Relaxed crystal structures

Ca17CuMo5ReO36 (P1), relaxed in r2SCAN:
{"group": "P1", "cell": {"a": 9.275, "b": 9.345, "c": 10.981, "alpha": 89.82, "beta": 90, "gamma": 119.84}, "sites": [["Cu", "1a", 0.0347, 0.3202, 0.2648], ["Ca", "1a", 0.731, 0.7714, 0.2068], ["Ca", "1a", 0.2318, 0.9609, 0.2074], ["Ca", "1a", 0.9558, 0.7286, 0.7937], ["Ca", "1a", 0.2705, 0.2273, 0.7922], ["Ca", "1a", 0.7688, 0.0397, 0.793], ["Ca", "1a", 0.7089, 0.6043, 0.5407], ["Ca", "1a", 0.3975, 0.1069, 0.5393], ["Ca", "1a", 0.8917, 0.2908, 0.5406], ["Ca", "1a", 0.6343, 0.0722, 0.1326], ["Ca", "1a", 0.9394, 0.559, 0.1265], ["Ca", "1a", 0.4304, 0.3767, 0.1324], ["Ca", "1a", 0.3735, 0.9329, 0.8756], ["Ca", "1a", 0.0611, 0.4379, 0.8663], ["Ca", "1a", 0.5588, 0.6231, 0.8755], ["Ca", "1a", 0.2893, 0.3985, 0.4587], ["Ca", "1a", 0.6037, 0.8958, 0.4596], ["Ca", "1a", 0.1061, 0.7098, 0.4615], ["Re", "1a", 0.0008, 0.0028, 0.0012], ["Mo", "1a", 0.6684, 0.3375, 0.3343], ["Mo", "1a", 0.3337, 0.667, 0.6661], ["Mo", "1a", 0.0001, 0.0008, 0.4992], ["Mo", "1a", 0.6635, 0.3312, 0.8362], ["Mo", "1a", 0.3327, 0.6731, 0.1621], ["O", "1a", 0.0251, 0.1742, 0.8966], ["O", "1a", 0.825, 0.8502, 0.8959], ["O", "1a", 0.1461, 0.9713, 0.8933], ["O", "1a", 0.9762, 0.8242, 0.0986], ["O", "1a", 0.1784, 0.1433, 0.0931], ["O", "1a", 0.847, 0.0181, 0.0948], ["O", "1a", 0.6952, 0.5128, 0.2276], ["O", "1a", 0.4927, 0.1878, 0.2293], ["O", "1a", 0.8292, 0.3125, 0.2345], ["O", "1a", 0.6399, 0.1572, 0.437], ["O", "1a", 0.8443, 0.4867, 0.4394], ["O", "1a", 0.5154, 0.3632, 0.4366], ["O", "1a", 0.3608, 0.845, 0.5632], ["O", "1a", 0.1545, 0.5153, 0.5637], ["O", "1a", 0.484, 0.641, 0.5609], ["O", "1a", 0.3072, 0.4881, 0.7697], ["O", "1a", 0.5099, 0.8152, 0.7725], ["O", "1a", 0.1808, 0.6929, 0.7685], ["O", "1a", 0.0243, 0.1842, 0.4061], ["O", "1a", 0.8159, 0.841, 0.4039], ["O", "1a", 0.1613, 0.9746, 0.4047], ["O", "1a", 0.9737, 0.816, 0.5971], ["O", "1a", 0.1867, 0.1605, 0.5956], ["O", "1a", 0.8387, 0.0253, 0.5965], ["O", "1a", 0.6896, 0.5161, 0.7391], ["O", "1a", 0.4797, 0.1718, 0.7395], ["O", "1a", 0.8234, 0.3052, 0.7378], ["O", "1a", 0.6418, 0.1481, 0.931], ["O", "1a", 0.8499, 0.4896, 0.93], ["O", "1a", 0.5042, 0.3568, 0.9319], ["O", "1a", 0.3721, 0.8718, 0.0765], ["O", "1a", 0.1718, 0.5523, 0.0475], ["O", "1a", 0.4977, 0.6407, 0.0757], ["O", "1a", 0.2796, 0.472, 0.2552], ["O", "1a", 0.5218, 0.8258, 0.2624], ["O", "1a", 0.1733, 0.6969, 0.2608]]}

Ca17CuMo6O35F (P1), relaxed in r2SCAN:
{"group": "P1", "cell": {"a": 9.281, "b": 9.35, "c": 10.997, "alpha": 89.76, "beta": 89.8, "gamma": 119.85}, "sites": [["Cu", "1a", 0.0358, 0.3207, 0.2646], ["Ca", "1a", 0.734, 0.7735, 0.2103], ["Ca", "1a", 0.2329, 0.9623, 0.2056], ["Ca", "1a", 0.9561, 0.7228, 0.7901], ["Ca", "1a", 0.2664, 0.2222, 0.7938], ["Ca", "1a", 0.7644, 0.0426, 0.7888], ["Ca", "1a", 0.7087, 0.604, 0.5407], ["Ca", "1a", 0.3979, 0.1074, 0.5396], ["Ca", "1a", 0.8922, 0.2921, 0.5398], ["Ca", "1a", 0.6385, 0.0737, 0.1327], ["Ca", "1a", 0.9419, 0.5624, 0.1264], ["Ca", "1a", 0.434, 0.3796, 0.1338], ["Ca", "1a", 0.3719, 0.9299, 0.8772], ["Ca", "1a", 0.0598, 0.4346, 0.8687], ["Ca", "1a", 0.5483, 0.6155, 0.8738], ["Ca", "1a", 0.2901, 0.3988, 0.4584], ["Ca", "1a", 0.604, 0.8965, 0.4602], ["Ca", "1a", 0.1063, 0.7105, 0.46], ["Mo", "1a", 0.9766, 0.9815, 0.9892], ["Mo", "1a", 0.6696, 0.3381, 0.3342], ["Mo", "1a", 0.3319, 0.6657, 0.665], ["Mo", "1a", 0.0012, 0.0016, 0.4991], ["Mo", "1a", 0.6617, 0.3303, 0.8369], ["Mo", "1a", 0.3351, 0.6746, 0.1625], ["O", "1a", 0.0241, 0.1718, 0.8973], ["O", "1a", 0.8124, 0.8402, 0.889], ["O", "1a", 0.1458, 0.9682, 0.8961], ["O", "1a", 0.9784, 0.8269, 0.1016], ["F", "1a", 0.1896, 0.1508, 0.1014], ["O", "1a", 0.8494, 0.0181, 0.0982], ["O", "1a", 0.6966, 0.5139, 0.2281], ["O", "1a", 0.495, 0.1891, 0.2295], ["O", "1a", 0.8313, 0.3147, 0.235], ["O", "1a", 0.6406, 0.1577, 0.4374], ["O", "1a", 0.8446, 0.4874, 0.4394], ["O", "1a", 0.5157, 0.3634, 0.4366], ["O", "1a", 0.3599, 0.8448, 0.5634], ["O", "1a", 0.1545, 0.5162, 0.562], ["O", "1a", 0.4837, 0.6407, 0.561], ["O", "1a", 0.3033, 0.4845, 0.7677], ["O", "1a", 0.5078, 0.8132, 0.7718], ["O", "1a", 0.1796, 0.6901, 0.7691], ["O", "1a", 0.0257, 0.1847, 0.4061], ["O", "1a", 0.8158, 0.841, 0.4061], ["O", "1a", 0.1618, 0.9757, 0.4042], ["O", "1a", 0.974, 0.8155, 0.597], ["O", "1a", 0.1861, 0.1592, 0.5961], ["O", "1a", 0.8388, 0.0266, 0.5962], ["O", "1a", 0.6881, 0.5154, 0.7396], ["O", "1a", 0.4797, 0.1708, 0.74], ["O", "1a", 0.8237, 0.3071, 0.7373], ["O", "1a", 0.6414, 0.1474, 0.9304], ["O", "1a", 0.848, 0.4882, 0.9305], ["O", "1a", 0.5015, 0.3547, 0.9322], ["O", "1a", 0.3762, 0.8741, 0.0775], ["O", "1a", 0.1749, 0.5555, 0.0471], ["O", "1a", 0.5005, 0.6424, 0.0759], ["O", "1a", 0.2809, 0.4728, 0.255], ["O", "1a", 0.5223, 0.8255, 0.2635], ["O", "1a", 0.175, 0.6981, 0.2604]]}

Ca17AgMo5TcO36 (P1), relaxed in r2SCAN:
{"group": "P1", "cell": {"a": 9.315, "b": 9.351, "c": 10.937, "alpha": 89.9, "beta": 90.16, "gamma": 119.83}, "sites": [["Ag", "1a", 0.0394, 0.2755, 0.217], ["Ca", "1a", 0.7304, 0.7725, 0.2049], ["Ca", "1a", 0.229, 0.9594, 0.2048], ["Ca", "1a", 0.9585, 0.7281, 0.7946], ["Ca", "1a", 0.2725, 0.2281, 0.7938], ["Ca", "1a", 0.7702, 0.041, 0.793], ["Ca", "1a", 0.7082, 0.6029, 0.5383], ["Ca", "1a", 0.3966, 0.1061, 0.5377], ["Ca", "1a", 0.8927, 0.2903, 0.5373], ["Ca", "1a", 0.6267, 0.0692, 0.1297], ["Ca", "1a", 0.9401, 0.5578, 0.1297], ["Ca", "1a", 0.4353, 0.3807, 0.13], ["Ca", "1a", 0.3766, 0.9349, 0.8725], ["Ca", "1a", 0.0647, 0.4391, 0.8704], ["Ca", "1a", 0.5611, 0.624, 0.8717], ["Ca", "1a", 0.2887, 0.3966, 0.4593], ["Ca", "1a", 0.6029, 0.895, 0.4598], ["Ca", "1a", 0.1047, 0.7085, 0.4611], ["Tc", "1a", -0.0001, 0.001, -0.0013], ["Mo", "1a", 0.6652, 0.3352, 0.3329], ["Mo", "1a", 0.3335, 0.6662, 0.6656], ["Mo", "1a", -0.0009, -0.0014, 0.5004], ["Mo", "1a", 0.6671, 0.3328, 0.8344], ["Mo", "1a", 0.3379, 0.6735, 0.1657], ["O", "1a", 0.0264, 0.1736, 0.8952], ["O", "1a", 0.8268, 0.8506, 0.8933], ["O", "1a", 0.1498, 0.9735, 0.8959], ["O", "1a", 0.9749, 0.8232, 0.0971], ["O", "1a", 0.1724, 0.1457, 0.0971], ["O", "1a", 0.8468, 0.0185, 0.0925], ["O", "1a", 0.6931, 0.5142, 0.229], ["O", "1a", 0.4849, 0.1862, 0.229], ["O", "1a", 0.812, 0.3087, 0.2279], ["O", "1a", 0.639, 0.1566, 0.4362], ["O", "1a", 0.8434, 0.4849, 0.4374], ["O", "1a", 0.5135, 0.3609, 0.4378], ["O", "1a", 0.3592, 0.8439, 0.563], ["O", "1a", 0.1546, 0.5153, 0.5632], ["O", "1a", 0.4838, 0.6401, 0.5622], ["O", "1a", 0.3073, 0.488, 0.7703], ["O", "1a", 0.5112, 0.8164, 0.771], ["O", "1a", 0.1828, 0.6927, 0.7712], ["O", "1a", 0.0256, 0.1833, 0.4083], ["O", "1a", 0.8145, 0.8405, 0.4039], ["O", "1a", 0.1574, 0.9721, 0.4036], ["O", "1a", 0.9728, 0.8133, 0.5973], ["O", "1a", 0.185, 0.1559, 0.5977], ["O", "1a", 0.8388, 0.0247, 0.5965], ["O", "1a", 0.6933, 0.5174, 0.7379], ["O", "1a", 0.482, 0.1744, 0.7378], ["O", "1a", 0.8258, 0.3064, 0.7372], ["O", "1a", 0.6426, 0.148, 0.929], ["O", "1a", 0.8525, 0.4904, 0.9306], ["O", "1a", 0.5079, 0.3589, 0.9309], ["O", "1a", 0.3647, 0.8635, 0.0721], ["O", "1a", 0.1635, 0.5262, 0.0623], ["O", "1a", 0.4995, 0.6476, 0.0689], ["O", "1a", 0.3223, 0.5, 0.2647], ["O", "1a", 0.5279, 0.8369, 0.2596], ["O", "1a", 0.1771, 0.6978, 0.2617]]}

Ca17CuMo5ReO36 (P1), no spin, relaxed in r2SCAN:
{"group": "P1", "cell": {"a": 9.302, "b": 9.335, "c": 10.931, "alpha": 90.24, "beta": 89.9, "gamma": 119.56}, "sites": [["Cu", "1a", -0.0557, 0.1973, 0.2522], ["Ca", "1a", 0.7298, 0.7733, 0.205], ["Ca", "1a", 0.2314, 0.9595, 0.2073], ["Ca", "1a", 0.955, 0.7285, 0.7991], ["Ca", "1a", 0.2721, 0.2311, 0.7938], ["Ca", "1a", 0.769, 0.0429, 0.7934], ["Ca", "1a", 0.7063, 0.6019, 0.5398], ["Ca", "1a", 0.3972, 0.1068, 0.538], ["Ca", "1a", 0.8929, 0.2916, 0.5378], ["Ca", "1a", 0.622, 0.0668, 0.1274], ["Ca", "1a", 0.9432, 0.5572, 0.1312], ["Ca", "1a", 0.4351, 0.3823, 0.1306], ["Ca", "1a", 0.373, 0.9349, 0.8742], ["Ca", "1a", 0.0633, 0.4409, 0.8684], ["Ca", "1a", 0.56, 0.6271, 0.8734], ["Ca", "1a", 0.2855, 0.3962, 0.4545], ["Ca", "1a", 0.6016, 0.8949, 0.4579], ["Ca", "1a", 0.1048, 0.7065, 0.461], ["Re", "1a", 0.0053, 0.0084, 0.0031], ["Mo", "1a", 0.6645, 0.3359, 0.3333], ["Mo", "1a", 0.3333, 0.6673, 0.6652], ["Mo", "1a", -0.0014, -0.0052, 0.5044], ["Mo", "1a", 0.6654, 0.3341, 0.8351], ["Mo", "1a", 0.3351, 0.6703, 0.1652], ["O", "1a", 0.0245, 0.1771, 0.8983], ["O", "1a", 0.8232, 0.857, 0.903], ["O", "1a", 0.1458, 0.9746, 0.8926], ["O", "1a", 0.977, 0.8272, 0.0986], ["O", "1a", 0.1859, 0.1475, 0.0932], ["O", "1a", 0.8644, 0.0381, 0.1105], ["O", "1a", 0.6958, 0.5138, 0.2289], ["O", "1a", 0.4868, 0.1884, 0.23], ["O", "1a", 0.8166, 0.3057, 0.2287], ["O", "1a", 0.6404, 0.1577, 0.4364], ["O", "1a", 0.8431, 0.4853, 0.4379], ["O", "1a", 0.5135, 0.3615, 0.4383], ["O", "1a", 0.3586, 0.8444, 0.5627], ["O", "1a", 0.1542, 0.5147, 0.5628], ["O", "1a", 0.4822, 0.6398, 0.5604], ["O", "1a", 0.3075, 0.4903, 0.7704], ["O", "1a", 0.5103, 0.8177, 0.7703], ["O", "1a", 0.1805, 0.6942, 0.7695], ["O", "1a", 0.0266, 0.1799, 0.4017], ["O", "1a", 0.8155, 0.84, 0.4052], ["O", "1a", 0.1589, 0.9701, 0.4075], ["O", "1a", 0.971, 0.8129, 0.5996], ["O", "1a", 0.1823, 0.159, 0.5967], ["O", "1a", 0.84, 0.0274, 0.5965], ["O", "1a", 0.6933, 0.5208, 0.7395], ["O", "1a", 0.4812, 0.1771, 0.7373], ["O", "1a", 0.8246, 0.3078, 0.7366], ["O", "1a", 0.6412, 0.149, 0.9279], ["O", "1a", 0.8506, 0.4906, 0.9319], ["O", "1a", 0.5069, 0.3611, 0.9307], ["O", "1a", 0.3653, 0.8685, 0.073], ["O", "1a", 0.1702, 0.5388, 0.0561], ["O", "1a", 0.5021, 0.6485, 0.0701], ["O", "1a", 0.3211, 0.5021, 0.2632], ["O", "1a", 0.5286, 0.84, 0.2588], ["O", "1a", 0.1754, 0.6973, 0.2619]]}

Ca17AuMo5ReO36 (P1), relaxed in r2SCAN:
{"group": "P1", "cell": {"a": 9.296, "b": 9.385, "c": 11.011, "alpha": 90.31, "beta": 89.95, "gamma": 119.54}, "sites": [["Au", "1a", 0.0482, 0.3593, 0.2478], ["Ca", "1a", 0.7338, 0.7752, 0.2084], ["Ca", "1a", 0.2294, 0.9674, 0.2103], ["Ca", "1a", 0.9571, 0.7271, 0.7945], ["Ca", "1a", 0.2716, 0.2273, 0.7954], ["Ca", "1a", 0.7687, 0.0388, 0.7934], ["Ca", "1a", 0.709, 0.606, 0.5432], ["Ca", "1a", 0.3925, 0.1009, 0.5421], ["Ca", "1a", 0.8892, 0.2875, 0.5386], ["Ca", "1a", 0.6386, 0.0791, 0.1304], ["Ca", "1a", 0.9369, 0.5617, 0.1265], ["Ca", "1a", 0.4305, 0.3817, 0.1298], ["Ca", "1a", 0.3749, 0.9358, 0.8716], ["Ca", "1a", 0.0626, 0.4382, 0.865], ["Ca", "1a", 0.5609, 0.6246, 0.8737], ["Ca", "1a", 0.2849, 0.3972, 0.4581], ["Ca", "1a", 0.6017, 0.8939, 0.4596], ["Ca", "1a", 0.1041, 0.7062, 0.4611], ["Re", "1a", 0.001, 0.0031, 0.0003], ["Mo", "1a", 0.6568, 0.3371, 0.3385], ["Mo", "1a", 0.333, 0.6653, 0.6662], ["Mo", "1a", -0.0029, 0.9956, 0.5046], ["Mo", "1a", 0.6653, 0.3317, 0.8355], ["Mo", "1a", 0.3439, 0.6942, 0.1543], ["O", "1a", 0.0247, 0.174, 0.8974], ["O", "1a", 0.8269, 0.8505, 0.8945], ["O", "1a", 0.146, 0.9703, 0.8931], ["O", "1a", 0.9775, 0.8266, 0.0994], ["O", "1a", 0.1791, 0.1441, 0.0907], ["O", "1a", 0.8462, 0.0167, 0.0923], ["O", "1a", 0.6899, 0.5134, 0.2324], ["O", "1a", 0.487, 0.1922, 0.2304], ["O", "1a", 0.8119, 0.3084, 0.2295], ["O", "1a", 0.6363, 0.1574, 0.4352], ["O", "1a", 0.84, 0.4838, 0.4376], ["O", "1a", 0.5105, 0.3604, 0.4432], ["O", "1a", 0.3588, 0.842, 0.5638], ["O", "1a", 0.1522, 0.5137, 0.5652], ["O", "1a", 0.4815, 0.639, 0.5598], ["O", "1a", 0.3087, 0.488, 0.7686], ["O", "1a", 0.5093, 0.8139, 0.7723], ["O", "1a", 0.1821, 0.6924, 0.7693], ["O", "1a", 0.0251, 0.1772, 0.4222], ["O", "1a", 0.8137, 0.8367, 0.4069], ["O", "1a", 0.1574, 0.9686, 0.4076], ["O", "1a", 0.971, 0.8078, 0.6], ["O", "1a", 0.1829, 0.1474, 0.6041], ["O", "1a", 0.8311, 0.0174, 0.599], ["O", "1a", 0.691, 0.515, 0.7399], ["O", "1a", 0.4809, 0.1724, 0.74], ["O", "1a", 0.8238, 0.3044, 0.7374], ["O", "1a", 0.6423, 0.1492, 0.9292], ["O", "1a", 0.8513, 0.4879, 0.9311], ["O", "1a", 0.5076, 0.3608, 0.9313], ["O", "1a", 0.3786, 0.8859, 0.0748], ["O", "1a", 0.1864, 0.5725, 0.04], ["O", "1a", 0.5027, 0.6492, 0.074], ["O", "1a", 0.3025, 0.4858, 0.2569], ["O", "1a", 0.5306, 0.8387, 0.2577], ["O", "1a", 0.1866, 0.7092, 0.2583]]}

Ca18HfOsMo4O36 (P-3), relaxed in r2SCAN:
{"group": "P-3", "cell": {"a": 9.383, "c": 10.982}, "sites": [["Os", "1a", 0, 0, 0], ["Hf", "1b", 0, 0, 0.5], ["Mo", "2d", "1/3", "2/3", 0.6678], ["Mo", "2d", "1/3", "2/3", 0.1666], ["Ca", "6g", 0.0427, 0.2777, 0.2123], ["Ca", "6g", 0.7116, 0.6058, 0.5352], ["Ca", "6g", 0.3799, 0.9352, 0.8717], ["O", "6g", 0.0236, 0.1711, 0.9016], ["O", "6g", 0.6961, 0.5113, 0.2221], ["O", "6g", 0.363, 0.8451, 0.5706], ["O", "6g", 0.0309, 0.2054, 0.4015], ["O", "6g", 0.6878, 0.5151, 0.7395], ["O", "6g", 0.3564, 0.8509, 0.0692]]}
